Relaxed structures: Ag(111) on ZnTiO3(0001) (ilmenite structure)

The metal film is strained to fit the substrate, and the learned potential PET-MAD placed it. DFT then relaxed the substrate's upper half and the film's two nearest planes, with the rest of the film rigid.

The substrate's slab alone (48 O, 16 Ti and 16 Zn atoms), relaxed in r2SCAN+rVV10:
80
Lattice="10.1192 0 0 -5.0596 8.7635 0 0 0 28.1338" pbc="T T F"
Zn 0.001 0.003 5.5
Zn 5.06 0.003 5.5
Zn -2.529 4.385 5.5
Zn 2.53 4.385 5.5
O 0.886 1.63 5.747
O 5.946 1.63 5.747
O -1.561 2.807 5.749
O 3.498 2.807 5.749
O 0.681 4.337 5.747
O 5.741 4.337 5.747
O -1.644 6.012 5.747
O 3.416 6.012 5.747
O -4.091 7.189 5.749
O 0.969 7.189 5.749
O -1.849 8.719 5.747
O 3.211 8.719 5.747
Ti 2.531 1.464 6.578
Ti 7.59 1.464 6.578
Ti 0.001 5.846 6.578
Ti 5.06 5.846 6.578
Ti 0 2.924 7.065
Ti 5.059 2.924 7.065
Ti -2.53 7.306 7.065
Ti 2.529 7.306 7.065
O 1.817 0.059 7.935
O 6.876 0.059 7.935
O 4.108 1.545 7.933
O 9.168 1.545 7.933
O 1.673 2.784 7.934
O 6.732 2.784 7.934
O -0.713 4.441 7.935
O 4.347 4.441 7.935
O 1.578 5.926 7.933
O 6.638 5.926 7.933
O -0.857 7.166 7.934
O 4.202 7.166 7.934
Zn 0 0 8.788
Zn 5.06 0 8.788
Zn -2.53 4.382 8.788
Zn 2.53 4.382 8.788
Zn 2.529 1.461 9.489
Zn 7.589 1.461 9.489
Zn -0.001 5.842 9.489
Zn 5.059 5.842 9.489
O 0.716 1.402 10.367
O 5.775 1.402 10.367
O -1.675 3.06 10.366
O 3.385 3.06 10.366
O 0.956 4.301 10.366
O 6.015 4.301 10.366
O -1.814 5.784 10.367
O 3.246 5.784 10.367
O -4.205 7.441 10.366
O 0.855 7.441 10.366
O -1.574 8.683 10.366
O 3.485 8.683 10.366
Ti -0.001 2.921 11.237
Ti 5.058 2.921 11.237
Ti -2.531 7.303 11.237
Ti 2.529 7.303 11.237
Ti 5.058 -0.001 11.718
Ti 10.118 -0.001 11.718
Ti 2.528 4.381 11.718
Ti 7.588 4.381 11.718
O -0.682 1.508 12.544
O 4.377 1.508 12.544
O 1.562 3.037 12.544
O 6.622 3.037 12.544
O -0.884 4.216 12.544
O 4.175 4.216 12.544
O -3.212 5.89 12.544
O 1.847 5.89 12.544
O -0.968 7.419 12.544
O 4.092 7.419 12.544
O -3.414 8.598 12.544
O 1.645 8.598 12.544
Zn 2.528 1.46 12.782
Zn 7.588 1.46 12.782
Zn -0.002 5.842 12.782
Zn 5.058 5.842 12.782

The strained film alone (52 Ag atoms), relaxed in r2SCAN+rVV10:
52
Lattice="10.1192 0 0 -5.0596 8.7635 0 0 0 28.1338" pbc="T T F"
Ag 4.347 0.057 14.937
Ag 7.072 0.731 14.937
Ag -0.323 1.405 14.937
Ag 2.401 2.079 14.937
Ag 5.126 2.753 14.937
Ag 7.85 3.427 14.937
Ag 0.455 4.101 14.937
Ag 3.18 4.776 14.937
Ag 5.904 5.45 14.937
Ag -1.491 6.124 14.937
Ag 1.234 6.798 14.937
Ag 3.958 7.472 14.937
Ag -3.437 8.146 14.937
Ag 8.629 0.281 17.348
Ag 1.234 0.955 17.348
Ag 3.958 1.629 17.348
Ag 6.683 2.303 17.348
Ag -0.712 2.978 17.348
Ag 2.012 3.652 17.348
Ag 4.737 4.326 17.348
Ag -2.658 5 17.348
Ag 0.066 5.674 17.348
Ag 2.791 6.348 17.348
Ag 5.515 7.022 17.348
Ag -1.88 7.696 17.348
Ag 0.845 8.371 17.348
Ag 2.793 0.506 19.75
Ag 5.518 1.18 19.75
Ag 8.242 1.854 19.75
Ag 0.847 2.529 19.75
Ag 3.572 3.203 19.75
Ag 6.296 3.877 19.75
Ag -1.099 4.551 19.75
Ag 1.626 5.225 19.75
Ag 4.35 5.899 19.75
Ag -3.045 6.573 19.75
Ag -0.32 7.247 19.75
Ag 2.404 7.921 19.75
Ag 5.128 8.596 19.75
Ag 4.35 0.057 22.103
Ag 7.074 0.731 22.103
Ag -0.32 1.405 22.103
Ag 2.404 2.079 22.103
Ag 5.128 2.753 22.103
Ag 7.853 3.427 22.103
Ag 0.458 4.101 22.103
Ag 3.182 4.776 22.103
Ag 5.907 5.45 22.103
Ag -1.488 6.124 22.103
Ag 1.236 6.798 22.103
Ag 3.961 7.472 22.103
Ag -3.434 8.146 22.103
